Relaxed structures: V(110) on TiN(110) (rock salt structure)

The metal film is strained to fit the substrate, and the learned potential PET-MAD placed it. DFT then relaxed the substrate's upper half and the film's two nearest planes, with the rest of the film rigid.

The substrate's slab alone (18 N and 18 Ti atoms), relaxed in r2SCAN+rVV10:
36
Lattice="2.9876 4.2251 0 -5.9753 4.2251 0 0 0 26.774" pbc="T T F"
N -4.482 4.226 5.5
N -1.494 4.226 5.5
N 1.493 4.226 5.5
Ti -1.494 2.112 5.639
Ti 1.494 2.112 5.639
Ti -1.494 6.337 5.639
N -2.988 2.112 6.949
N 0 2.112 6.949
Ti -2.988 4.225 6.859
Ti -0.001 4.225 6.859
Ti 2.987 4.225 6.859
N -2.988 6.338 6.949
Ti -1.494 2.113 8.447
Ti 1.494 2.113 8.447
N -4.481 4.225 8.447
N -1.494 4.225 8.447
N 1.494 4.225 8.447
Ti -1.494 6.338 8.447
N -2.988 2.112 9.946
N 0 2.112 9.946
N -2.988 6.338 9.946
Ti 0 0 9.973
Ti -2.987 4.225 9.973
Ti 0 4.225 9.973
Ti -1.494 2.112 11.543
Ti 1.493 2.112 11.543
N -4.482 4.225 11.459
N -1.494 4.225 11.459
N 1.494 4.225 11.459
Ti -1.494 6.337 11.543
Ti -2.988 4.224 12.769
Ti 0 4.224 12.769
Ti 2.987 4.224 12.769
N -2.988 2.112 12.902
N 0 2.112 12.902
N -2.988 6.337 12.902

The strained film alone (24 V atoms), relaxed in r2SCAN+rVV10:
24
Lattice="2.9876 4.2251 0 -5.9753 4.2251 0 0 0 26.774" pbc="T T F"
V 0.135 0.302 15.209
V 1.629 2.415 15.209
V -0.861 3.119 15.209
V -3.35 3.823 15.209
V 0.633 5.231 15.209
V -1.856 5.936 15.209
V -0.364 1.711 17.171
V -2.853 2.415 17.171
V 1.13 3.824 17.171
V -1.36 4.528 17.171
V -3.849 5.232 17.171
V -2.355 7.345 17.171
V 0.134 0.304 19.235
V 1.628 2.417 19.235
V -0.861 3.121 19.235
V -3.351 3.825 19.235
V 0.632 5.233 19.235
V -1.857 5.938 19.235
V -0.363 1.712 21.339
V -2.853 2.417 21.339
V 1.13 3.825 21.339
V -1.359 4.529 21.339
V -3.849 5.233 21.339
V -2.355 7.346 21.339
